Relaxed surfaces of InRhF6 (R-3)

Miller indices refer to the conventional cell with roughly a = 5.1 Å, c = 14.1 Å. A slab's termination, or an adsorbate's site, needn't be the most stable one. Unless it was free, the lattice is the bulk crystal's, which may come from another functional.

A (01-12) slab (18 F, 3 In and 3 Rh atoms), relaxed in r2SCAN:
24
Lattice="5.0549 0 0 0 5.5496 0 0 0 25.3937" pbc="T T F"
F 0.817 0.107 7.208
F 4.209 2.086 8.311
F 3.51 4.891 8.332
Rh 0.052 0.392 8.903
In 2.659 3.2 9.084
F 1.658 1.453 9.431
F 0.911 4.225 9.462
F 4.297 0.726 10.782
F 3.443 3.481 10.963
F 0.983 2.68 12.036
F 1.678 5.397 12.087
In 0 0.945 12.697
Rh 2.527 3.72 12.697
F 3.377 2.043 13.307
F 4.072 4.76 13.358
F 1.612 3.959 14.43
F 0.758 1.164 14.612
F 4.144 3.215 15.932
F 3.397 0.437 15.963
In 2.396 4.241 16.309
Rh 5.003 1.498 16.49
F 1.545 2.549 17.061
F 0.846 5.354 17.083
F 4.238 1.784 18.186

A (02-21) slab (60 F, 10 In and 10 Rh atoms), relaxed in r2SCAN:
80
Lattice="9.8813 0 0 2.5859 9.7735 0 0 0 25.3587" pbc="T T F"
F 4.032 1.734 7.129
F 5.026 5.206 7.154
F 0.923 1.054 7.653
F 2.223 5.78 7.775
F 3.381 7.994 7.896
In 4.939 3.323 8.026
F 2.538 3.469 8.294
F 6.896 2.964 8.5
Rh 2.575 1.503 8.618
Rh 3.964 6.27 8.65
F 8.494 7.275 8.932
F 5.108 9.393 8.991
F 9.598 3.749 9.065
F 10.932 8.404 9.223
In 2.824 9.536 9.258
In 1.323 4.985 9.463
F 4.49 4.595 9.552
F 4.262 1.966 9.676
F 5.543 6.868 9.697
F 8.596 1.181 9.778
F 1.319 1.5 10.069
F 2.76 6.578 10.12
Rh 8.073 3.044 10.178
F 8.609 9.763 10.209
Rh 9.406 7.964 10.439
F 7.489 4.903 10.509
F 10.089 6.114 10.75
F 2.247 3.943 10.966
F 3.153 8.907 11.209
F 6.558 2.49 11.322
F 5.917 9.709 11.473
In 4.997 1.145 11.598
In 6.321 6.233 11.569
F 7.878 7.565 11.646
F 9.179 3.17 11.797
F 4.909 4.777 11.953
F 10.421 8.611 12.099
F 3.819 2.539 12.608
F 4.99 7.419 12.592
Rh 3.117 4.404 12.679
Rh 4.41 9.291 12.679
F 1.244 1.389 12.767
F 2.415 6.27 12.751
F 5.694 0.198 13.26
F 1.325 4.032 13.405
F 6.936 5.638 13.561
F 8.237 1.244 13.713
In 9.793 2.576 13.789
In 11.118 7.663 13.761
F 2.902 8.872 13.885
F 9.557 6.318 14.037
F 5.666 9.675 14.15
F 3.987 4.865 14.392
F 6.026 2.695 14.609
F 8.626 3.905 14.849
Rh 6.709 0.845 14.92
F 10.092 8.819 15.15
F 3.474 2.23 15.238
Rh 8.042 5.764 15.18
F 4.915 7.309 15.289
F 7.519 7.627 15.581
F 0.69 1.94 15.661
F 1.972 6.842 15.683
F 1.744 4.213 15.807
In 4.911 3.823 15.896
F 5.183 0.404 16.136
In 5.995 9.046 16.1
F 6.517 5.059 16.293
F 7.621 1.533 16.427
F 3.711 9.189 16.367
Rh 2.269 2.538 16.708
Rh 3.659 7.305 16.741
F 9.218 5.844 16.859
F 3.696 5.339 17.065
In 11.176 5.485 17.332
F 2.853 0.815 17.463
F 4.01 3.029 17.584
F 5.311 7.755 17.705
F 1.208 3.603 18.204
F 2.201 7.074 18.229

A (2-1-13) slab (60 F, 10 In and 10 Rh atoms), relaxed in r2SCAN with the first 30 atoms held:
80
Lattice="8.7554 0 0 -2.9185 10.7086 0 0 0 25.7152" pbc="T T F"
F 5.808 0.303 11.499
F 4.348 5.657 11.499
F 2.864 0.235 11.626
F 0.083 0.259 11.582
F -1.376 5.613 11.582
F 1.405 5.589 11.626
In 2.918 4.161 11.744
In 1.459 9.516 11.744
F 4.432 2.733 11.861
F 7.213 2.709 11.906
F 2.973 8.088 11.861
F 5.754 8.064 11.906
F 1.489 2.665 11.988
F 0.029 8.019 11.988
Rh 1.459 0.888 12.858
Rh 0 6.242 12.858
F -0.029 4.464 13.727
F -1.489 9.819 13.727
F 3.002 4.42 13.81
F 1.543 9.774 13.81
F 5.783 4.396 13.854
F 4.324 9.75 13.854
In 7.296 2.968 13.972
In 5.837 8.322 13.972
F 0.054 1.54 14.089
F 2.835 1.516 14.134
F -1.405 6.894 14.089
F 1.376 6.87 14.134
F 5.866 1.472 14.216
F 4.407 6.826 14.216
F 3.605 5.511 6.8
F 0.903 4.363 7.344
F 1.058 7.677 7.304
F 0.332 1.407 7.748
F -1.351 6.692 7.816
In 2.096 5.981 7.906
F -1.217 9.773 7.932
Rh 1.313 2.846 8.59
Rh -0.302 8.199 8.685
F 4.519 1.486 9.356
F 5.641 6.624 9.426
F 2.936 7.055 9.405
F 7.3 1.229 9.485
F 2.476 4.253 9.52
In 7.277 5.361 9.502
F 0.427 6.453 9.452
In -2.673 10.588 9.475
F -0.144 3.678 9.576
F 5.928 3.816 9.628
F 4.515 9.199 9.686
F 1.003 9.336 9.666
F 1.717 1.382 9.768
F -1.585 8.77 10.048
Rh 5.85 2.032 10.586
Rh 4.381 7.459 10.648
Rh 4.375 5.024 15.067
Rh 2.905 10.452 15.129
F 1.585 3.713 15.667
F 1.201 0.393 15.947
F 7.752 3.148 16.049
F 4.24 3.284 16.03
F 2.827 8.668 16.087
F 0.144 8.806 16.139
F 4.374 0.547 16.23
In 2.673 1.896 16.24
In 1.478 7.123 16.214
F 6.28 8.231 16.195
F 5.819 5.429 16.31
F 3.114 5.859 16.289
F -0.427 6.031 16.263
F 7.154 0.289 16.359
Rh 0.302 4.285 17.03
Rh -1.313 9.638 17.125
F 1.217 2.711 17.783
In 6.659 6.502 17.809
F 1.351 5.792 17.899
F 2.587 0.368 17.968
F -1.058 4.807 18.412
F -0.903 8.121 18.371
F 5.15 6.973 18.916

A (01-15) slab (60 F, 10 In and 10 Rh atoms), relaxed in r2SCAN:
80
Lattice="9.05 0 0 -2.8234 9.7076 0 0 0 26.2295" pbc="T T F"
F 3.642 8.088 6.834
F 5.833 2.904 7.145
F 7.069 6.449 7.764
F 0.255 1.891 7.896
F 3.882 4.24 7.913
In 5.912 4.738 8.143
Rh 4.269 2.285 8.218
F 4.69 0.353 8.323
F 7.72 3.933 8.591
In 3.536 8.804 8.627
F 5.679 8.628 8.747
F 2.643 1.71 9.126
F 1.962 7.068 9.073
F 7.065 1.122 9.232
Rh -0.492 2.413 9.522
F 5.375 6.109 9.576
Rh 6.901 7.356 9.569
F -0.621 8.632 9.617
F 0.937 3.786 9.786
F 5.106 3.226 9.908
F -0.848 6.035 10.326
In 1.233 5.767 10.485
F 0.426 1.028 10.594
F 3.763 8.181 10.559
F 3.22 5.145 10.755
In 2.443 0.588 10.864
F 4.501 0.268 11.123
F 7.706 2.994 11.249
F 6.513 8.059 11.376
F 2.855 2.493 11.663
Rh 4.302 3.824 11.732
F 1.331 7.416 11.812
F 5.714 5.215 12.013
Rh 2.791 8.692 12.175
F 0.928 4.776 12.34
F 7.126 0.237 12.395
F 5.353 2.51 12.774
F -0.682 9.551 12.787
In 7.386 2.148 13.115
F -1.031 6.64 13.147
In 5.974 7.002 13.115
F 3.93 7.364 13.083
F 3.58 4.453 13.443
F 0.369 1.786 13.456
F 7.646 4.059 13.835
F 1.971 9.228 13.889
Rh 0.107 5.312 14.054
F 6.234 8.789 14.217
F 1.567 6.588 14.417
Rh 1.42 0.472 14.497
F 2.867 1.803 14.567
F 5.435 5.945 14.854
F 7.065 1.303 14.98
F 1.221 4.028 15.107
In 3.279 3.708 15.365
F -0.322 8.859 15.474
F 5.295 3.268 15.636
F -0.865 5.823 15.67
In 1.665 8.237 15.744
F 3.746 7.969 15.904
F 0.616 1.07 16.322
F 4.785 0.511 16.444
F 3.52 5.372 16.613
Rh 6.214 1.883 16.707
Rh 5.047 6.647 16.66
F 6.573 7.895 16.653
F 7.706 3.175 16.998
F 3.078 2.586 17.104
F 0.936 6.936 17.156
F 6.269 5.376 17.483
F 7.052 0.363 17.639
In -0.638 5.2 17.603
F 1.032 3.943 17.907
Rh 1.453 2.011 18.011
In 6.036 9.265 18.086
F 1.84 0.056 18.317
F 5.466 2.405 18.333
F 4.879 7.555 18.465
F -0.112 1.392 19.085
F -0.743 5.916 19.395
